Relaxed structures: Cd3SbClI2

In Cd3SbClI2, one I atom in 8 (2-fold site) was replaced by Se, Br or Te. All runs used one cell of 28 atoms, in which the atoms and the lattice relaxed.

Cd3SbClI2 (Pm), relaxed in r2SCAN (our DFT code):
{"group": "Pm", "cell": {"a": 7.384, "b": 4.727, "c": 7.748, "beta": 92.91}, "sites": [["Cd", "1a", 0.7496, 0, 0.4923], ["Cd", "1a", 0.9946, 0, 0.0133], ["Cd", "1b", 0.5201, 0.5, 0.9295], ["Cl", "1b", 0.1657, 0.5, 0.9295], ["I", "1a", 0.1021, 0, 0.3663], ["I", "1b", 0.5767, 0.5, 0.3219], ["Sb", "1a", 0.6691, 0, 0.8326]]}

Cd3SbClI2 (Pm), relaxed in PBEsol (our DFT code):
{"group": "Pm", "cell": {"a": 7.308, "b": 4.671, "c": 7.669, "beta": 92.39}, "sites": [["Cd", "1a", 0.7492, 0, 0.4893], ["Cd", "1a", 0.9959, 0, 0.0118], ["Cd", "1b", 0.5216, 0.5, 0.9355], ["Cl", "1b", 0.1673, 0.5, 0.9284], ["I", "1a", 0.1027, 0, 0.3636], ["I", "1b", 0.5709, 0.5, 0.3245], ["Sb", "1a", 0.6702, 0, 0.8323]]}

Cd3SbClI2 (Pm), relaxed in optB88-vdW (SIESTA):
{"group": "Pm", "cell": {"a": 7.122, "b": 4.841, "c": 7.627, "beta": 98.69}, "sites": [["Cd", "1a", 0.7839, 0, 0.5042], ["Cd", "1a", 0.9761, 0, 0.0509], ["Cd", "1b", 0.4768, 0.5, 0.8836], ["Cl", "1b", 0.1192, 0.5, 0.9202], ["I", "1a", 0.1612, 0, 0.4091], ["I", "1b", 0.6208, 0.5, 0.2975], ["Sb", "1a", 0.6398, 0, 0.8198]]}

Se substituting for I (2-fold site) in Cd3SbClI2 (Pm), 1 in 8, relaxed in r2SCAN (our DFT code):
28
Lattice="-7.4902 0 7.6046 7.7775 0 7.9364 -7.6338 8.9282 -0.1659" pbc="T T T"
Cl -6.243 6.714 0.467
Cd -1.366 0 3.955
Cd -1.935 4.462 3.975
I -6.94 4.435 4.803
Se 0.896 0 5.014
I 0.694 4.493 4.968
I -3.325 2.176 5.104
I -3.389 6.706 5.174
Cd 0.035 0 7.344
Cd -7.438 4.476 7.567
Cd 0.196 4.452 7.733
Cd -11.132 6.724 7.876
Cd -3.499 2.204 8.041
Cl -6.099 2.214 8.237
Cd -3.532 6.698 8.177
Cd 4.102 2.23 8.343
Cl -6.09 6.604 8.34
Cl 1.544 2.324 8.506
Sb -9.841 4.491 8.862
Sb -2.141 0 8.993
Sb -2.207 4.438 9.028
Sb 5.416 0 9.305
Cd -1.799 0 11.712
Cd -1.792 4.466 11.745
I 0.829 0 12.722
I -3.245 2.222 12.945
I -3.181 6.752 12.875
Cd 0.226 0 15.454

Se substituting for I (2-fold site) in Cd3SbClI2 (Pm), 1 in 8, relaxed in PBEsol (our DFT code):
28
Lattice="-7.4605 0 7.5683 7.6573 0 7.8105 -7.5589 8.7773 -0.1211" pbc="T T T"
Cl -6.16 6.599 0.516
Cd -1.392 0 3.977
Cd -1.956 4.396 3.967
I -6.905 4.35 4.81
I 0.654 4.427 4.931
Se 0.883 0 4.977
I -3.367 2.125 5.03
I -3.466 6.591 5.103
Cd 0.042 0 7.302
Cd -7.394 4.405 7.546
Cd 0.165 4.372 7.667
Cd -11.055 6.619 7.801
Cd -3.496 2.158 7.922
Cd -3.523 6.587 8.051
Cl -6.061 2.178 8.206
Cd 4.036 2.19 8.172
Cl -6.057 6.51 8.309
Cl 1.502 2.268 8.43
Sb -9.781 4.421 8.825
Sb -2.139 0 8.913
Sb -2.222 4.357 8.946
Sb 5.324 0 9.194
Cd -1.87 0 11.625
Cd -1.857 4.381 11.656
I 0.736 0 12.613
I -3.268 6.652 12.72
I -3.367 2.186 12.792
Cd 0.148 0 15.32

Se substituting for I (2-fold site) in Cd3SbClI2 (Pm), 1 in 8, relaxed in HSE06 (our DFT code):
28
Lattice="-7.5852 0 7.6784 7.8156 0 7.9537 -7.7004 9.0018 -0.1377" pbc="T T T"
Cl -6.27 6.773 0.458
Cd -1.414 0 3.959
Cd -1.997 4.509 4.008
I -7.078 4.462 4.893
I 0.622 4.54 5.031
Se 0.82 0 5.08
I -3.364 2.212 5.142
I -3.421 6.769 5.212
Cd -0.074 0 7.389
Cd -7.509 4.507 7.669
Cd 0.191 4.495 7.806
Cd -11.244 6.759 7.949
Cd -3.544 2.242 8.087
Cd -3.569 6.736 8.242
Cl -6.155 2.229 8.274
Cd 4.131 2.266 8.38
Cl -6.123 6.605 8.399
Cl 1.577 2.397 8.537
Sb -9.927 4.532 8.951
Sb -2.228 0 9.058
Sb -2.227 4.47 9.089
Sb 5.444 0 9.312
Cd -1.879 0 11.784
Cd -1.881 4.493 11.824
I 0.739 0 12.815
I -3.306 2.233 13.028
I -3.248 6.79 12.958
Cd 0.179 0 15.552

Br substituting for I (2-fold site) in Cd3SbClI2 (Pm), 1 in 8, relaxed in r2SCAN (our DFT code) (doubtful):
28
Lattice="-7.2668 0 7.6085 7.4754 0 7.8726 -7.3711 9.4456 -0.1321" pbc="T T T"
Cd -1.731 0 3.928
Cd -1.821 4.751 3.898
I -6.568 4.702 4.811
I 0.803 4.743 4.943
I -10.409 7.085 5.032
Br 0.659 0 5.074
I -3.038 2.36 5.165
I -3.107 7.105 5.163
Cd -7.296 4.738 7.522
Cd 0.058 0 7.643
Cd 0.075 4.708 7.654
Cd -10.79 7.084 8.051
Cl -6.01 7.115 8.144
Cl -6.026 2.375 8.192
Cd -3.419 2.362 8.184
Cd -3.39 7.097 8.201
Cl 1.361 2.33 8.276
Cd 3.981 2.349 8.333
Cl 1.345 7.07 8.324
Sb -9.673 4.727 8.84
Sb -2.31 0 8.97
Sb -2.302 4.718 8.972
Sb 5.11 0 9.144
Cd -1.71 0 11.633
Cd -1.716 4.695 11.639
I 0.912 0 12.686
I -3.003 2.34 12.903
Cd 0.194 0 15.395

Br substituting for I (2-fold site) in Cd3SbClI2 (Pm), 1 in 8, relaxed in PBEsol (our DFT code):
28
Lattice="-7.2358 0 7.562 7.3838 0 7.7675 -7.3098 9.3339 -0.1028" pbc="T T T"
Cd -1.766 0 3.925
Cd -1.819 4.689 3.889
I -6.528 4.64 4.806
I 0.782 4.694 4.909
Br 0.618 0 5.026
I -3.089 2.338 5.106
I -3.136 7.017 5.101
Cd -7.251 4.68 7.487
Cd 0.037 0 7.576
Cd 0.059 4.653 7.59
Cd -10.718 7.001 7.973
Cd -3.408 2.333 8.076
Cl -5.974 7.029 8.082
Cd -3.379 7.011 8.078
Cl -5.989 2.346 8.151
Cl 1.336 2.305 8.185
Cd 3.931 2.322 8.18
Cl 1.321 6.988 8.254
Sb -9.613 4.67 8.792
Sb -2.31 0 8.901
Sb -2.303 4.664 8.895
Sb 5.032 0 9.039
Cd -1.736 0 11.556
Cd -1.745 4.645 11.553
I 0.858 0 12.597
I -3.062 2.317 12.765
I -3.015 6.996 12.771
Cd 0.145 0 15.278

Br substituting for I (2-fold site) in Cd3SbClI2 (Pm), 1 in 8, relaxed in HSE06 (our DFT code):
28
Lattice="-7.3947 0 7.6911 7.5541 0 7.9076 -7.4744 9.4407 -0.1083" pbc="T T T"
Cd -1.883 4.739 3.93
Cd -1.813 0 3.965
I -6.749 4.726 4.904
I 0.725 4.714 5.012
Br 0.563 0 5.14
I -3.127 2.361 5.196
I -3.163 7.094 5.203
Cd -7.415 4.737 7.627
Cd 0.05 0 7.73
Cd 0.059 4.704 7.735
Cd -10.944 7.08 8.134
Cl -6.087 2.375 8.249
Cd -3.47 2.361 8.243
Cl -6.071 7.119 8.221
Cl 1.403 2.322 8.329
Cd -3.44 7.095 8.264
Cd 4.034 2.346 8.373
Cl 1.387 7.066 8.358
Sb -9.804 4.725 8.933
Sb -2.339 0 9.034
Sb -2.33 4.715 9.041
Sb 5.187 0 9.188
Cd -1.809 0 11.721
Cd -1.804 4.702 11.729
I 0.802 0 12.806
I -3.083 2.347 13.002
I -3.047 7.08 12.995
Cd 0.156 0 15.531

Br substituting for I (2-fold site) in Cd3SbClI2 (Pm), 1 in 8, relaxed in optB88-vdW (SIESTA):
28
Lattice="-6.5045 0 7.0327 7.5959 0 8.141 -7.0502 9.71 -0.5542" pbc="T T T"
Sb -2.453 4.864 1.168
Cd -1.14 0 3.639
Cd -1.261 4.878 3.65
I -5.577 4.769 4.019
I -9.249 7.291 4.583
Br 1.364 0 4.683
I -2.199 2.419 5.138
I -2.369 7.304 5.09
Cd -6.7 4.912 6.632
Cd 0.309 0 7.143
Cd 0.35 4.798 7.186
Cd -10.161 7.285 7.645
Cl -5.653 2.444 7.698
Cl -5.615 7.321 7.679
Cd -3.111 2.425 8.199
Cl 1.435 2.389 8.234
Cd -3.042 7.291 8.163
Cl 1.397 7.266 8.252
Cd 4.008 2.419 8.717
Sb -1.92 0 8.758
Sb -1.907 4.846 8.754
Sb 5.191 0 9.333
Cd -0.71 0 11.231
Cd -0.715 4.832 11.237
I -5.031 4.941 11.605
I 2.028 0 12.143
I -1.823 2.406 12.677
Cd 0.914 0 14.758

Te substituting for I (2-fold site) in Cd3SbClI2 (Pm), 1 in 8, relaxed in r2SCAN (our DFT code):
28
Lattice="-7.4159 0 7.5468 7.8634 0 8.033 -7.6396 8.9649 -0.2431" pbc="T T T"
Cl -6.255 6.755 0.399
Cd -1.485 0 3.938
Cd -1.851 4.439 3.952
I -6.869 4.437 4.719
Te 1.032 0 4.855
I 0.771 4.528 4.962
I -3.282 2.207 5.142
I -3.258 6.706 5.173
Cd 0.148 0 7.371
Cd -7.381 4.465 7.48
Cd 0.259 4.5 7.723
Cd -11.056 6.75 7.86
Cd 7.782 0 7.956
Cd -3.416 2.215 8.103
Cl -6.031 2.21 8.189
Cd -3.48 6.719 8.166
Cl -6.039 6.596 8.279
Cd 4.16 2.246 8.409
Cl 1.601 2.369 8.522
Sb -9.773 4.487 8.797
Sb -2.047 0 9.011
Sb -2.133 4.478 9.04
Sb 5.443 0 9.358
Cd -1.639 0 11.722
Cd -1.627 4.526 11.742
I 0.977 0 12.765
I -3.058 6.758 12.931
I -3.034 2.259 12.963

Te substituting for I (2-fold site) in Cd3SbClI2 (Pm), 1 in 8, relaxed in PBEsol (our DFT code):
28
Lattice="-7.442 0 7.5492 7.7276 0 7.8749 -7.5848 8.8003 -0.1628" pbc="T T T"
Cl -6.17 6.629 0.49
Cd -1.547 0 3.974
Cd -1.903 4.36 3.953
Te 0.973 0 4.842
I -6.891 4.346 4.78
I 0.694 4.454 4.943
I -3.382 2.155 5.073
I -3.393 6.578 5.092
Cd 0.118 0 7.35
Cd -7.38 4.382 7.518
Cd 0.205 4.418 7.68
Cd 7.674 0 7.846
Cd -11.029 6.631 7.822
Cd -3.445 2.17 7.985
Cd -3.512 6.603 8.029
Cl -6.027 2.171 8.202
Cd 4.073 2.198 8.192
Cl -6.043 6.488 8.292
Cl 1.542 2.312 8.455
Sb -9.767 4.4 8.8
Sb -2.085 0 8.945
Sb -2.182 4.4 8.963
Sb 5.341 0 9.217
Cd -1.783 0 11.654
Cd -1.76 4.44 11.665
I 0.809 0 12.677
I -3.25 2.222 12.804
I -3.239 6.645 12.785

Te substituting for I (2-fold site) in Cd3SbClI2 (Pm), 1 in 8, relaxed in HSE06 (our DFT code):
28
Lattice="-7.5582 0 7.6582 7.88 0 8.0197 -7.7191 9.0281 -0.1807" pbc="T T T"
Cl -6.281 6.805 0.421
Cd -1.548 0 3.951
Cd -1.948 4.487 3.995
I -7.058 4.463 4.857
Te 0.938 0 4.963
I 0.661 4.565 5.038
I -3.355 2.231 5.175
I -3.348 6.764 5.211
Cd 0.003 0 7.451
Cd -7.491 4.492 7.635
Cd 0.228 4.536 7.816
Cd 7.82 0 7.959
Cd -11.214 6.776 7.962
Cd -3.495 2.252 8.143
Cd -3.55 6.751 8.23
Cl -6.12 2.223 8.26
Cd 4.17 2.277 8.41
Cl -6.102 6.587 8.385
Cl 1.617 2.442 8.566
Sb -9.907 4.522 8.926
Sb -2.18 0 9.094
Sb -2.188 4.506 9.107
Sb 5.458 0 9.337
Cd -1.791 0 11.815
Cd -1.788 4.541 11.834
I 0.817 0 12.871
I -3.194 6.797 13.014
I -3.187 2.265 13.05
